Relaxed structures from a DFT study of Si on C's site at the intrinsic stacking fault on (111) in C (Fd-3m)

They can include metastable forms, forms that only their symmetry keeps from distorting, and reference structures, such as a clean host or a free molecule. Many lattices were held, and may come from another functional. Learned potentials proposed many of the starting structures, and made any amorphous part.

A periodic cell with the fault and a point defect at one site (263 C and 1 Si atoms), relaxed in r2SCAN:
264
Lattice="7.5537 -4.3611 0 0 8.7223 0 0 0 22.6721" pbc="T T T"
C 6.294 -2.18 1.505
C 0.001 0 1.503
C 2.518 0 1.506
C 5.035 0 1.503
C 1.259 2.18 1.506
C 3.777 2.18 1.506
C 6.295 2.181 1.505
C -0.001 4.361 1.505
C 2.518 4.36 1.503
C 5.037 4.361 1.505
C 1.259 6.541 1.505
C 3.777 6.541 1.505
C 5.036 -2.908 2.019
C 1.259 -0.727 2.018
C 3.777 -0.727 2.018
C 6.292 -0.725 2.016
C 0 1.454 2.018
C 2.518 1.454 2.021
C 5.036 1.453 2.018
C 1.259 3.634 2.018
C 3.777 3.634 2.018
C 6.297 3.636 2.016
C 0 5.815 2.019
C 2.518 5.811 2.016
C 5.036 -2.908 3.559
C 7.552 -2.906 3.557
C 3.777 -0.729 3.557
C 6.29 -0.725 3.553
C 2.518 1.453 3.562
C 5.038 1.455 3.557
C 1.257 3.635 3.557
C 3.779 3.635 3.557
C 6.299 3.637 3.553
C 0 5.815 3.559
C 2.518 5.809 3.553
C 1.259 7.993 3.557
C 6.296 -3.633 4.072
C 5.034 -1.454 4.072
C 7.544 -1.448 4.062
C 1.258 0.726 4.073
C 3.778 0.726 4.073
C 6.294 0.728 4.072
C 2.518 2.909 4.073
C 5.046 2.913 4.062
C 1.258 5.086 4.072
C 3.778 5.086 4.072
C 0.002 7.268 4.072
C 2.518 7.257 4.061
C 6.295 -3.632 5.614
C 5.034 -1.455 5.614
C 7.538 -1.445 5.591
C 1.254 0.723 5.613
C 3.783 0.723 5.613
C 6.295 0.729 5.614
C 2.518 2.914 5.613
C 5.052 2.916 5.591
C 1.257 5.086 5.614
C 3.779 5.086 5.614
C 2.518 7.25 5.591
C 0.003 7.267 5.615
C 6.288 -2.178 6.128
C 2.518 -0.038 6.102
C 5.038 -0.001 6.131
C 7.548 0.004 6.128
C 1.227 2.199 6.102
C 3.809 2.199 6.102
C 6.302 2.183 6.128
C 2.518 4.363 6.131
C 5.042 4.366 6.127
C 7.552 4.36 6.131
C 1.258 6.534 6.128
C 3.778 6.534 6.128
C 2.518 -0.169 7.618
C 1.114 2.264 7.618
C 3.923 2.264 7.618
C 6.268 -2.178 7.68
C 5.038 -0.002 7.676
C 7.538 0.021 7.68
C 6.322 2.183 7.68
C 2.518 4.363 7.676
C 5.052 4.382 7.68
C 7.552 4.359 7.676
C 1.249 6.516 7.68
C 3.788 6.516 7.68
C 5.036 -2.908 8.193
C 7.511 -2.896 8.189
C 3.789 -0.771 8.189
C 6.289 -0.724 8.196
Si 2.518 1.453 8.191
C 5.079 1.465 8.189
C 6.301 3.638 8.196
C 1.227 3.665 8.189
C 3.809 3.666 8.189
C 0 5.814 8.194
C 2.518 5.807 8.196
C 1.248 7.951 8.189
C 5.036 -2.908 9.742
C 7.549 -2.904 9.747
C 3.776 -0.734 9.747
C 6.291 -0.725 9.743
C 5.042 1.458 9.747
C 1.253 3.636 9.747
C 3.784 3.637 9.747
C 6.299 3.636 9.743
C 0 5.814 9.742
C 2.518 5.81 9.743
C 1.26 7.988 9.747
C 2.518 1.454 9.912
C 6.294 -3.633 10.264
C 5.035 -1.456 10.264
C 7.55 -1.452 10.265
C 1.248 0.72 10.305
C 3.789 0.72 10.305
C 6.296 0.728 10.264
C 2.518 2.921 10.305
C 5.04 2.909 10.265
C 1.257 5.088 10.264
C 3.779 5.088 10.264
C 0.001 7.266 10.264
C 2.518 7.264 10.265
C 2.518 -1.454 11.832
C 5.038 -1.456 11.831
C 6.297 0.726 11.831
C 0 2.907 11.832
C 5.036 2.907 11.832
C 7.553 2.905 11.831
C 1.259 5.09 11.831
C 3.778 5.09 11.831
C 6.293 5.087 11.83
C 1.245 0.718 11.855
C 3.792 0.718 11.855
C 2.518 2.924 11.855
C 5.036 -2.908 12.352
C 7.549 -2.908 12.361
C 3.78 -0.732 12.361
C 6.296 -0.728 12.352
C 2.518 1.453 12.367
C 5.042 1.453 12.361
C 1.257 3.639 12.361
C 3.779 3.639 12.361
C 6.294 3.633 12.352
C 0 5.814 12.352
C 2.518 5.816 12.352
C 1.256 7.991 12.361
C 5.036 -2.908 13.915
C 7.551 -2.907 13.92
C 3.778 -0.73 13.92
C 6.295 -0.727 13.916
C 2.518 1.454 13.922
C 5.039 1.455 13.92
C 1.257 3.636 13.92
C 3.78 3.636 13.92
C 6.296 3.634 13.916
C 0.001 5.815 13.915
C 2.518 5.814 13.916
C 1.259 7.992 13.92
C 6.294 -3.634 14.434
C 5.037 -1.455 14.434
C 7.552 -1.453 14.436
C 1.258 0.726 14.436
C 3.778 0.726 14.436
C 6.296 0.727 14.434
C 2.518 2.909 14.436
C 5.038 2.908 14.436
C 1.259 5.088 14.434
C 3.778 5.089 14.434
C 0 7.267 14.434
C 2.518 7.267 14.436
C 6.295 -3.635 15.972
C 2.518 -1.454 15.973
C 5.037 -1.454 15.972
C 1.259 0.726 15.972
C 3.778 0.727 15.972
C 6.296 0.727 15.972
C 0 2.908 15.973
C 2.518 2.908 15.972
C 5.037 2.908 15.973
C 1.259 5.088 15.972
C 3.777 5.089 15.972
C 0 7.268 15.972
C 3.777 -2.181 16.485
C 6.295 -2.181 16.485
C 0 0 16.485
C 2.518 0 16.485
C 5.037 0 16.485
C 1.259 2.181 16.485
C 3.778 2.181 16.485
C 6.295 2.18 16.486
C 0 4.361 16.485
C 2.518 4.362 16.485
C 5.036 4.361 16.485
C 1.259 6.542 16.485
C 3.777 -2.181 18.024
C 6.295 -2.181 18.024
C 0 0 18.024
C 2.518 0 18.023
C 5.036 0 18.024
C 1.259 2.181 18.023
C 3.777 2.181 18.023
C 6.295 2.18 18.024
C 0 4.361 18.024
C 2.518 4.361 18.024
C 5.036 4.361 18.024
C 1.259 6.542 18.024
C 5.036 -2.908 18.536
C 1.26 -0.727 18.536
C 3.777 -0.727 18.536
C 6.295 -0.727 18.536
C 0 1.454 18.536
C 2.518 1.454 18.536
C 5.036 1.454 18.536
C 1.259 3.634 18.536
C 3.777 3.634 18.536
C 6.295 3.634 18.536
C 0 5.815 18.536
C 2.518 5.815 18.536
C 5.036 -2.908 20.075
C 1.259 -0.727 20.075
C 3.777 -0.727 20.075
C 6.295 -0.727 20.075
C 0 1.454 20.075
C 2.518 1.454 20.074
C 5.036 1.454 20.075
C 1.259 3.634 20.075
C 3.777 3.634 20.075
C 6.295 3.634 20.075
C 0 5.815 20.075
C 2.518 5.815 20.075
C 6.295 -3.634 20.587
C 2.518 -1.454 20.587
C 5.036 -1.454 20.587
C 1.259 0.727 20.587
C 3.777 0.727 20.587
C 6.295 0.727 20.587
C 0 2.907 20.587
C 2.518 2.907 20.587
C 5.036 2.907 20.587
C 1.259 5.088 20.587
C 3.777 5.088 20.587
C 0 7.269 20.587
C 6.295 -3.634 22.125
C 2.518 -1.454 22.126
C 5.036 -1.454 22.125
C 1.259 0.727 22.126
C 3.777 0.727 22.126
C 6.295 0.727 22.125
C 0 2.907 22.126
C 2.518 2.907 22.126
C 5.036 2.907 22.126
C 1.259 5.088 22.126
C 3.777 5.088 22.126
C 0 7.268 22.125
C 3.777 -2.181 22.638
C 6.295 -2.181 22.639
C 0.001 0 22.638
C 2.518 0 22.639
C 5.035 0 22.637
C 1.259 2.18 22.639
C 3.777 2.18 22.639
C 6.295 2.181 22.639
C 0 4.361 22.639
C 2.518 4.36 22.638
C 5.036 4.361 22.639
C 1.259 6.541 22.638

A periodic cell with the fault and a point defect at one site (263 C and 1 Si atoms), relaxed in r2SCAN:
264
Lattice="7.5537 -4.3611 0 0 8.7223 0 0 0 22.6721" pbc="T T T"
C 6.268 -2.178 1.512
C 2.518 -0.167 1.451
C 5.038 -0.002 1.507
C 7.538 0.021 1.512
C 6.322 2.183 1.512
C 1.115 2.264 1.451
C 3.921 2.264 1.451
C 2.518 4.363 1.507
C 5.052 4.382 1.512
C 7.552 4.359 1.507
C 1.249 6.516 1.512
C 3.788 6.517 1.512
C 5.036 -2.908 2.024
C 7.511 -2.897 2.02
C 3.789 -0.77 2.02
C 6.289 -0.724 2.027
Si 2.518 1.453 2.03
C 5.079 1.465 2.02
C 6.301 3.638 2.026
C 1.228 3.666 2.02
C 3.809 3.666 2.02
C 0 5.814 2.025
C 2.518 5.807 2.027
C 1.247 7.952 2.02
C 5.036 -2.908 3.576
C 7.548 -2.904 3.579
C 3.777 -0.734 3.579
C 6.291 -0.725 3.575
C 5.042 1.457 3.579
C 1.253 3.637 3.579
C 3.783 3.637 3.579
C 6.298 3.636 3.575
C 0 5.814 3.576
C 2.518 5.81 3.575
C 1.259 7.988 3.579
C 2.518 1.453 3.754
C 6.294 -3.634 4.093
C 5.036 -1.455 4.093
C 7.55 -1.452 4.092
C 1.244 0.718 4.135
C 3.791 0.718 4.135
C 6.296 0.727 4.093
C 2.518 2.924 4.135
C 5.04 2.909 4.092
C 1.258 5.088 4.093
C 3.778 5.088 4.093
C 0 7.267 4.093
C 2.518 7.264 4.092
C 5.037 -1.455 5.639
C 7.552 -1.453 5.638
C 6.296 0.726 5.639
C 5.038 2.908 5.637
C 7.552 2.906 5.638
C 1.259 5.089 5.639
C 3.777 5.089 5.638
C 6.293 5.087 5.638
C 2.518 7.266 5.637
C 1.242 0.717 5.661
C 3.794 0.717 5.661
C 2.518 2.927 5.661
C 3.778 -2.181 6.151
C 6.294 -2.182 6.151
C 2.518 -0.005 6.159
C 5.043 -0.005 6.164
C 1.255 2.182 6.159
C 3.781 2.183 6.159
C 6.295 2.18 6.151
C 0 4.361 6.151
C 2.518 4.369 6.164
C 5.035 4.362 6.151
C 7.546 4.356 6.164
C 1.258 6.541 6.151
C 3.777 -2.181 7.693
C 6.295 -2.181 7.693
C 2.518 -0.002 7.696
C 5.041 -0.003 7.699
C 1.257 2.181 7.696
C 3.779 2.181 7.696
C 6.295 2.18 7.693
C 0 4.361 7.694
C 2.518 4.366 7.699
C 5.035 4.361 7.693
C 7.549 4.358 7.699
C 1.259 6.542 7.693
C 5.036 -2.908 8.207
C 7.552 -2.908 8.209
C 3.778 -0.728 8.209
C 6.297 -0.728 8.21
C 2.518 1.453 8.207
C 5.037 1.453 8.209
C 1.259 3.635 8.209
C 3.777 3.636 8.209
C 6.293 3.633 8.21
C 0 5.815 8.207
C 2.518 5.817 8.21
C 1.258 7.994 8.209
C 5.036 -2.908 9.745
C 3.777 -0.728 9.746
C 6.296 -0.728 9.747
C 0 1.453 9.746
C 2.518 1.453 9.745
C 5.036 1.453 9.746
C 1.259 3.634 9.746
C 3.777 3.635 9.746
C 6.294 3.633 9.747
C 0 5.814 9.745
C 2.518 5.816 9.747
C 1.259 7.995 9.746
C 6.295 -3.635 10.263
C 2.518 -1.454 10.264
C 5.036 -1.454 10.263
C 1.259 0.726 10.263
C 3.777 0.726 10.262
C 6.295 0.726 10.263
C 0 2.907 10.264
C 2.518 2.907 10.263
C 5.036 2.907 10.264
C 1.259 5.088 10.263
C 3.777 5.088 10.263
C 0 7.268 10.263
C 6.295 -3.635 11.824
C 2.518 -1.454 11.824
C 5.036 -1.454 11.824
C 1.259 0.726 11.823
C 3.777 0.726 11.823
C 6.295 0.726 11.824
C 0.001 2.907 11.824
C 2.518 2.907 11.823
C 5.036 2.907 11.824
C 1.259 5.088 11.824
C 3.777 5.088 11.824
C 0 7.268 11.824
C 5.036 -2.908 12.345
C 1.259 -0.727 12.344
C 3.777 -0.727 12.344
C 6.295 -0.727 12.344
C 0 1.453 12.345
C 2.518 1.453 12.344
C 5.036 1.453 12.344
C 1.259 3.634 12.345
C 3.777 3.634 12.344
C 6.295 3.634 12.345
C 0 5.814 12.345
C 2.518 5.814 12.345
C 5.036 -2.908 13.905
C 1.259 -0.727 13.905
C 3.777 -0.727 13.905
C 6.295 -0.727 13.905
C 0 1.453 13.905
C 2.518 1.453 13.904
C 5.036 1.453 13.904
C 1.259 3.634 13.905
C 3.777 3.634 13.905
C 6.295 3.634 13.905
C 0 5.814 13.905
C 2.518 5.814 13.905
C 6.295 -3.635 14.422
C 2.518 -1.454 14.422
C 5.036 -1.454 14.422
C 1.26 0.726 14.422
C 3.777 0.726 14.422
C 6.295 0.726 14.422
C 0 2.907 14.422
C 2.518 2.907 14.422
C 5.036 2.907 14.422
C 1.259 5.087 14.422
C 3.777 5.088 14.422
C 0 7.268 14.422
C 6.295 -3.635 15.959
C 2.518 -1.454 15.959
C 5.036 -1.454 15.958
C 1.26 0.726 15.958
C 3.777 0.727 15.958
C 6.295 0.726 15.958
C 0 2.907 15.959
C 2.518 2.907 15.958
C 5.036 2.907 15.959
C 1.259 5.087 15.959
C 3.777 5.087 15.959
C 0.001 7.268 15.959
C 3.777 -2.181 16.472
C 6.295 -2.181 16.472
C 0.001 0 16.471
C 2.518 0 16.472
C 5.036 0 16.471
C 1.26 2.18 16.472
C 3.777 2.18 16.472
C 6.295 2.18 16.471
C 0 4.361 16.472
C 2.518 4.36 16.471
C 5.036 4.361 16.471
C 1.259 6.541 16.472
C 6.295 -2.181 18.01
C 0.002 0 18.008
C 2.518 -0.001 18.011
C 5.035 0 18.008
C 1.259 2.18 18.011
C 3.777 2.18 18.011
C 6.296 2.18 18.01
C 0 4.361 18.01
C 2.518 4.359 18.008
C 5.037 4.361 18.01
C 1.26 6.54 18.01
C 3.777 6.54 18.01
C 5.036 -2.908 18.523
C 1.26 -0.728 18.522
C 3.777 -0.728 18.522
C 6.292 -0.726 18.52
C 0 1.453 18.522
C 2.518 1.453 18.525
C 5.037 1.453 18.522
C 1.259 3.634 18.522
C 3.778 3.634 18.522
C 6.298 3.635 18.52
C 0.001 5.814 18.523
C 2.518 5.811 18.52
C 5.036 -2.908 20.063
C 7.552 -2.907 20.06
C 3.777 -0.73 20.06
C 6.291 -0.725 20.056
C 2.518 1.453 20.066
C 5.038 1.454 20.06
C 1.257 3.635 20.061
C 3.779 3.635 20.061
C 6.3 3.636 20.056
C 0.001 5.814 20.063
C 2.518 5.809 20.056
C 1.26 7.993 20.061
C 6.296 -3.633 20.575
C 5.035 -1.454 20.575
C 7.544 -1.449 20.565
C 1.258 0.726 20.576
C 3.779 0.726 20.576
C 6.294 0.728 20.575
C 2.518 2.909 20.576
C 5.046 2.912 20.565
C 1.259 5.086 20.575
C 3.778 5.086 20.575
C 0.002 7.268 20.575
C 2.518 7.257 20.565
C 6.295 -3.632 22.118
C 5.034 -1.455 22.118
C 7.538 -1.445 22.095
C 1.254 0.723 22.117
C 3.783 0.723 22.117
C 6.295 0.729 22.118
C 2.518 2.913 22.117
C 5.052 2.916 22.095
C 1.257 5.086 22.118
C 3.78 5.086 22.118
C 0.003 7.267 22.118
C 2.518 7.25 22.095
C 6.288 -2.179 22.631
C 2.518 -0.037 22.607
C 5.038 -0.001 22.634
C 7.549 0.004 22.631
C 1.228 2.198 22.607
C 3.809 2.198 22.607
C 6.302 2.183 22.631
C 2.518 4.363 22.634
C 5.042 4.365 22.631
C 7.552 4.36 22.634
C 1.258 6.534 22.631
C 3.779 6.534 22.631

A periodic cell with the fault and a point defect at one site (263 C and 1 Si atoms), relaxed in r2SCAN:
264
Lattice="7.5537 -4.3611 0 0 8.7223 0 0 0 22.6721" pbc="T T T"
C 3.774 -2.178 1.518
C 6.289 -2.177 1.523
C 2.524 0.004 1.523
C 5.036 0 1.519
C 1.266 2.184 1.523
C 3.781 2.183 1.518
C 6.296 2.173 1.523
C 0 4.357 1.518
C 2.518 4.361 1.519
C 5.03 4.365 1.523
C 1.259 6.535 1.523
C 0 0 1.698
C 5.033 -2.905 2.036
C 3.778 -0.726 2.036
C 6.294 -0.726 2.036
C 2.522 1.456 2.036
C 5.036 1.453 2.036
C 1.261 3.635 2.036
C 3.776 3.635 2.036
C 0.001 5.81 2.036
C 2.518 5.814 2.036
C 1.274 -0.735 2.079
C 0.001 1.471 2.079
C 6.281 3.626 2.079
C 5.035 -2.907 3.581
C 1.276 -0.737 3.605
C 3.779 -0.728 3.582
C 6.295 -0.725 3.582
C 0.001 1.473 3.605
C 2.52 1.455 3.581
C 5.035 1.453 3.582
C 1.26 3.636 3.582
C 3.776 3.633 3.582
C 6.278 3.624 3.605
C 0 5.813 3.581
C 2.52 5.814 3.582
C 6.291 -3.632 4.103
C 2.526 -1.458 4.108
C 5.037 -1.453 4.095
C 1.263 0.729 4.103
C 3.778 0.726 4.095
C 6.294 0.727 4.095
C 0.001 2.916 4.108
C 2.518 2.908 4.095
C 5.029 2.903 4.108
C 1.26 5.088 4.095
C 3.777 5.087 4.095
C 0.001 7.264 4.103
C 6.293 -3.634 5.64
C 2.523 -1.457 5.643
C 5.037 -1.454 5.637
C 1.261 0.727 5.64
C 3.777 0.726 5.637
C 6.295 0.727 5.637
C 0 2.913 5.643
C 2.518 2.907 5.637
C 5.031 2.904 5.643
C 1.26 5.088 5.637
C 3.777 5.087 5.637
C 0 7.266 5.64
C 5.036 0 6.15
C 3.779 -2.182 6.153
C 6.295 -2.18 6.152
C 0 -0.001 6.151
C 2.52 -0.001 6.153
C 1.26 2.182 6.153
C 3.775 2.179 6.154
C 6.294 2.179 6.152
C 0 4.363 6.154
C 2.518 4.361 6.15
C 5.035 4.36 6.152
C 1.261 6.54 6.152
C 3.779 -2.182 7.692
C 6.295 -2.181 7.691
C 0.001 -0.001 7.69
C 2.519 0 7.691
C 5.036 0 7.69
C 1.26 2.181 7.691
C 3.776 2.179 7.692
C 6.295 2.18 7.691
C 0 4.362 7.692
C 2.518 4.361 7.69
C 5.036 4.361 7.691
C 1.26 6.541 7.691
C 5.037 -2.908 8.205
C 1.26 -0.727 8.203
C 3.778 -0.728 8.204
C 6.295 -0.727 8.204
C 0.001 1.453 8.204
C 2.518 1.453 8.205
C 5.036 1.453 8.204
C 1.26 3.634 8.204
C 3.777 3.634 8.204
C 6.295 3.634 8.204
C 0.001 5.815 8.205
C 2.519 5.814 8.204
C 5.037 -2.908 9.742
C 1.26 -0.727 9.741
C 3.778 -0.727 9.741
C 6.295 -0.727 9.742
C 0 1.453 9.741
C 2.518 1.453 9.742
C 5.036 1.453 9.741
C 1.26 3.634 9.742
C 3.777 3.634 9.742
C 6.295 3.634 9.741
C 0.001 5.815 9.742
C 2.519 5.814 9.741
C 6.295 -3.635 10.259
C 2.519 -1.454 10.258
C 5.036 -1.454 10.259
C 1.259 0.726 10.259
C 3.777 0.726 10.259
C 6.295 0.727 10.259
C 0 2.907 10.258
C 2.518 2.907 10.259
C 5.036 2.907 10.258
C 1.26 5.088 10.259
C 3.777 5.088 10.259
C 0.001 7.268 10.259
C 6.295 -3.634 11.819
C 2.518 -1.454 11.819
C 5.036 -1.454 11.819
C 1.259 0.727 11.819
C 3.777 0.727 11.819
C 6.295 0.727 11.819
C 0.001 2.907 11.819
C 2.518 2.907 11.819
C 5.036 2.907 11.819
C 1.26 5.088 11.819
C 3.777 5.088 11.819
C 0.001 7.269 11.819
C 5.036 -2.908 12.34
C 1.259 -0.727 12.34
C 3.777 -0.727 12.34
C 6.295 -0.727 12.34
C 0 1.453 12.34
C 2.518 1.454 12.34
C 5.036 1.454 12.34
C 1.259 3.634 12.34
C 3.777 3.634 12.34
C 6.295 3.634 12.34
C 0.001 5.815 12.34
C 2.519 5.815 12.34
C 5.036 -2.907 13.901
C 1.259 -0.727 13.9
C 3.777 -0.727 13.9
C 6.295 -0.727 13.9
C 0 1.454 13.9
C 2.518 1.454 13.901
C 5.037 1.454 13.9
C 1.259 3.634 13.9
C 3.778 3.635 13.9
C 6.296 3.635 13.9
C 0.001 5.815 13.901
C 2.518 5.815 13.9
C 6.295 -3.634 14.418
C 2.518 -1.453 14.417
C 5.036 -1.453 14.417
C 1.259 0.727 14.418
C 3.778 0.727 14.417
C 6.295 0.727 14.417
C 0 2.907 14.417
C 2.519 2.908 14.417
C 5.037 2.908 14.417
C 1.26 5.088 14.417
C 3.777 5.088 14.417
C 0.001 7.269 14.418
C 6.295 -3.634 15.956
C 2.517 -1.453 15.953
C 5.036 -1.453 15.954
C 1.259 0.727 15.956
C 3.778 0.728 15.954
C 6.295 0.727 15.955
C 0.001 2.907 15.953
C 2.519 2.908 15.954
C 5.037 2.908 15.953
C 1.259 5.088 15.955
C 3.777 5.089 15.954
C 0 7.269 15.956
C 3.775 -2.179 16.465
C 6.295 -2.18 16.467
C 0 0 16.47
C 2.519 0.001 16.467
C 5.036 0 16.468
C 1.26 2.181 16.467
C 3.78 2.183 16.465
C 6.295 2.181 16.467
C 0 4.358 16.465
C 2.518 4.362 16.468
C 5.036 4.362 16.467
C 1.259 6.542 16.467
C 3.773 -2.177 18.001
C 6.293 -2.179 18.005
C 0.001 0.001 18.011
C 2.52 0.002 18.005
C 5.036 0.001 18.008
C 1.262 2.182 18.005
C 3.782 2.184 18.001
C 6.296 2.179 18.005
C 0.001 4.356 18.001
C 2.518 4.362 18.008
C 5.035 4.363 18.005
C 1.259 6.54 18.005
C 5.027 -2.901 18.51
C 1.261 -0.727 18.521
C 3.776 -0.725 18.52
C 6.295 -0.728 18.52
C 0.001 1.456 18.521
C 2.528 1.46 18.51
C 5.038 1.455 18.52
C 1.26 3.633 18.52
C 3.778 3.636 18.52
C 6.294 3.634 18.521
C 0.001 5.804 18.51
C 2.517 5.816 18.52
C 5.021 -2.898 20.039
C 2.534 1.464 20.039
C 0 5.797 20.039
C 1.265 -0.729 20.061
C 3.777 -0.723 20.062
C 6.293 -0.728 20.062
C 0.001 1.461 20.061
C 5.039 1.453 20.062
C 1.262 3.633 20.062
C 3.778 3.638 20.062
C 6.29 3.632 20.061
C 2.516 5.814 20.062
C 6.264 -3.615 20.551
C 2.52 -1.454 20.578
C 5.031 -1.448 20.575
C 1.291 0.746 20.551
C 3.784 0.73 20.575
C 6.294 0.72 20.575
C 0 2.91 20.578
C 2.524 2.913 20.575
C 5.035 2.907 20.578
C 1.261 5.081 20.575
C 3.77 5.091 20.575
C 0.001 7.233 20.551
C 6.151 -3.55 22.067
C 2.521 -1.454 22.123
C 5.02 -1.432 22.128
C 3.804 0.731 22.128
C 6.285 0.702 22.128
C 1.404 0.811 22.067
C 0.001 2.91 22.123
C 2.535 2.93 22.128
C 5.034 2.907 22.123
C 1.27 5.064 22.128
C 3.75 5.092 22.128
C 0.001 7.102 22.067
C 3.771 -2.177 22.642
C 6.264 -2.148 22.636
Si 0.001 0 22.646
C 2.562 0.012 22.636
C 5.036 0 22.641
C 6.283 2.138 22.636
C 1.291 2.213 22.636
C 3.784 2.185 22.642
C 0 4.354 22.642
C 2.518 4.362 22.641
C 4.993 4.373 22.636
C 1.271 6.499 22.636
